Relaxed structures from a DFT study of these cases:
- Co (P63/mmc)
- pseudomorphic Co on Ag(100)

They can include metastable forms and reference structures, such as a clean host or a free molecule. Learned potentials proposed many of the starting structures, and made any amorphous part.

Whole layers (Ag9Co, net moment 2 μB), relaxed in r2SCAN+rVV10 with the first 2 atoms held:
10
Lattice="2.8829 0 0 0 2.8829 0 0 0 38.3" pbc="T T F"
Ag 0 0 2
Ag 1.441 1.441 4.039
Ag 2.883 2.882 6.086
Ag 1.441 1.44 8.132
Ag 2.882 2.881 10.174
Ag 1.44 1.439 12.214
Ag 2.881 2.88 14.255
Ag 1.44 1.438 16.299
Ag 2.88 2.878 18.359
Co 1.437 1.425 20.104

Whole layers (Ag9Co, net moment 1.9 μB), relaxed in PBEsol with the first 2 atoms held:
10
Lattice="2.8668 0 0 0 2.8668 0 0 0 38.0859" pbc="T T F"
Ag 0 0 1.989
Ag 1.433 1.433 4.016
Ag 0 0 6.049
Ag 1.433 1.433 8.082
Ag 0 2.866 10.112
Ag 1.433 1.433 12.141
Ag 2.866 2.866 14.171
Ag 1.433 1.433 16.201
Ag 2.866 2.866 18.242
Co 1.433 1.433 19.923

Whole layers (Ag9Co, net moment 2 μB), relaxed in rev-vdW-DF2 with the first 2 atoms held:
10
Lattice="2.9051 0 0 0 2.9051 0 0 0 38.5961" pbc="T T F"
Ag 0 0 2.015
Ag 1.453 1.453 4.07
Ag 0 0 6.13
Ag 1.453 1.453 8.191
Ag 0 0 10.248
Ag 1.453 1.453 12.304
Ag 0 0 14.361
Ag 1.453 1.453 16.418
Ag 2.904 2.904 18.487
Co 1.448 1.448 20.199

Whole layers (Ag9Co, net moment 2 μB), relaxed in RPBE with the first 2 atoms held:
10
Lattice="2.9775 0 0 0 2.9775 0 0 0 39.5578" pbc="T T F"
Ag 0 0 2.066
Ag 1.489 1.489 4.171
Ag 0.001 2.977 6.285
Ag 1.49 1.487 8.4
Ag 0.002 2.975 10.511
Ag 1.491 1.485 12.619
Ag 0.003 2.973 14.729
Ag 1.494 1.484 16.839
Ag 0.006 2.972 18.961
Co 1.491 1.478 20.694

Whole layers (Ag9Co2, net moment 4 μB), relaxed in r2SCAN+rVV10 with the first 2 atoms held:
11
Lattice="2.8829 0 0 0 2.8829 0 0 0 38.3" pbc="T T F"
Ag 0 0 2
Ag 1.441 1.441 4.039
Ag 0 0.001 6.087
Ag 1.442 1.443 8.134
Ag 0 0.003 10.177
Ag 1.442 1.445 12.22
Ag 0.001 0.005 14.262
Ag 1.442 1.447 16.306
Ag 0.001 0.006 18.34
Co 1.443 1.447 20.182
Co 0.001 0.006 21.286

Whole layers (Ag9Co2, net moment 3.7 μB), relaxed in PBEsol with the first 2 atoms held:
11
Lattice="2.8668 0 0 0 2.8668 0 0 0 38.0859" pbc="T T F"
Ag 0 0 1.989
Ag 1.433 1.433 4.016
Ag 0 0 6.05
Ag 1.433 1.433 8.084
Ag 0 0 10.116
Ag 1.433 1.433 12.147
Ag 0 0 14.178
Ag 1.433 1.433 16.208
Ag 0 2.866 18.229
Co 1.433 1.433 20.061
Co 0 2.866 21.181

Whole layers (Ag9Co2, net moment 3.7 μB), relaxed in rev-vdW-DF2 with the first 2 atoms held:
11
Lattice="2.9051 0 0 0 2.9051 0 0 0 38.5961" pbc="T T F"
Ag 0 0 2.015
Ag 1.453 1.453 4.07
Ag 0 0.001 6.131
Ag 1.453 1.454 8.194
Ag 0 0.002 10.253
Ag 1.453 1.455 12.312
Ag 0.001 0.003 14.37
Ag 1.453 1.456 16.427
Ag 0.001 0.004 18.476
Co 1.453 1.457 20.332
Co 0.001 0.004 21.446

Whole layers (Ag9Co2, net moment 3.8 μB), relaxed in RPBE with the first 2 atoms held:
11
Lattice="2.9775 0 0 0 2.9775 0 0 0 39.5578" pbc="T T F"
Ag 0 0 2.066
Ag 1.489 1.489 4.171
Ag 0 0.001 6.282
Ag 1.489 1.491 8.395
Ag 0.001 0.004 10.504
Ag 1.49 1.494 12.613
Ag 0.001 0.006 14.722
Ag 1.49 1.495 16.831
Ag 0.002 0.007 18.927
Co 1.49 1.497 20.812
Co 0.002 0.008 21.91

Whole layers (Ag9Co3, net moment 5.2 μB), relaxed in PBEsol with the first 2 atoms held:
12
Lattice="2.8668 0 0 0 2.8668 0 0 0 38.0859" pbc="T T F"
Ag 0 0 1.989
Ag 1.433 1.433 4.016
Ag 0 0 6.05
Ag 1.433 1.433 8.083
Ag 0 0 10.114
Ag 1.433 1.433 12.143
Ag 0 2.866 14.174
Ag 1.433 1.433 16.203
Ag 0 2.866 18.224
Co 1.433 1.433 19.984
Co 0 2.866 21.289
Co 1.433 1.433 22.409

Whole layers (Ag9Co3, net moment 5.2 μB), relaxed in rev-vdW-DF2 with the first 2 atoms held:
12
Lattice="2.9051 0 0 0 2.9051 0 0 0 38.5961" pbc="T T F"
Ag 0 0 2.015
Ag 1.453 1.453 4.07
Ag 0 2.904 6.133
Ag 1.453 1.451 8.196
Ag 0 2.902 10.256
Ag 1.452 1.449 12.315
Ag 2.905 2.901 14.375
Ag 1.452 1.447 16.433
Ag 2.905 2.899 18.481
Co 1.452 1.447 20.259
Co 2.905 2.9 21.565
Co 1.452 1.447 22.687

Whole layers (Ag9Co3, net moment 5.4 μB), relaxed in RPBE with the first 2 atoms held:
12
Lattice="2.9775 0 0 0 2.9775 0 0 0 39.5578" pbc="T T F"
Ag 0 0 2.066
Ag 1.489 1.489 4.171
Ag 0 0 6.283
Ag 1.489 1.488 8.395
Ag 0 2.977 10.504
Ag 1.489 1.488 12.611
Ag 0 2.976 14.72
Ag 1.489 1.487 16.828
Ag 0 2.976 18.925
Co 1.489 1.487 20.727
Co 0 2.976 22.038
Co 1.489 1.487 23.161

Whole layers (Ag9Co3, net moment 5.7 μB), relaxed in r2SCAN+rVV10 with the first 2 atoms held:
12
Lattice="2.8829 0 0 0 2.8829 0 0 0 38.3" pbc="T T F"
Ag 0 0 2
Ag 1.441 1.441 4.039
Ag 2.883 2.882 6.086
Ag 1.441 1.44 8.133
Ag 2.882 2.88 10.174
Ag 1.44 1.438 12.216
Ag 2.881 2.878 14.257
Ag 1.44 1.435 16.302
Ag 2.881 2.876 18.333
Co 1.44 1.435 20.108
Co 2.881 2.876 21.447
Co 1.44 1.434 22.705

Whole layers (Ag9Co, net moment 1.9 μB), relaxed in r2SCAN+rVV10 with the first 2 atoms held:
10
Lattice="2.8829 0 0 0 2.8829 0 0 0 38.3" pbc="T T F"
Ag 0 0 2
Ag 1.441 1.441 4.039
Ag 0 0 6.084
Ag 1.441 1.441 8.13
Ag 0 0 10.171
Ag 1.441 1.441 12.212
Ag 0 0 14.25
Ag 1.441 1.441 16.299
Co 0 0 18.112
Ag 1.441 1.441 19.864

Whole layers (Ag9Co, net moment 1.7 μB), relaxed in PBEsol with the first 2 atoms held:
10
Lattice="2.8668 0 0 0 2.8668 0 0 0 38.0859" pbc="T T F"
Ag 0 0 1.989
Ag 1.433 1.433 4.016
Ag 0 0 6.047
Ag 1.433 1.433 8.082
Ag 0 0 10.111
Ag 1.433 1.433 12.141
Ag 0 0 14.169
Ag 1.433 1.433 16.197
Co 0 0 17.94
Ag 1.433 1.433 19.617

Whole layers (Ag9Co, net moment 1.7 μB), relaxed in rev-vdW-DF2 with the first 2 atoms held:
10
Lattice="2.9051 0 0 0 2.9051 0 0 0 38.5961" pbc="T T F"
Ag 0 0 2.015
Ag 1.453 1.453 4.07
Ag 0 0 6.13
Ag 1.453 1.453 8.192
Ag 0 0 10.25
Ag 1.453 1.453 12.309
Ag 0 0 14.365
Ag 1.453 1.453 16.422
Co 0 0 18.182
Ag 1.453 1.453 19.884

Whole layers (Ag9Co, net moment 1.8 μB), relaxed in RPBE with the first 2 atoms held:
10
Lattice="2.9775 0 0 0 2.9775 0 0 0 39.5578" pbc="T T F"
Ag 0 0 2.066
Ag 1.489 1.489 4.171
Ag 0 0 6.283
Ag 1.489 1.489 8.398
Ag 0 0 10.508
Ag 1.489 1.489 12.618
Ag 0 0 14.726
Ag 1.489 1.489 16.838
Co 0 0 18.644
Ag 1.489 1.489 20.376
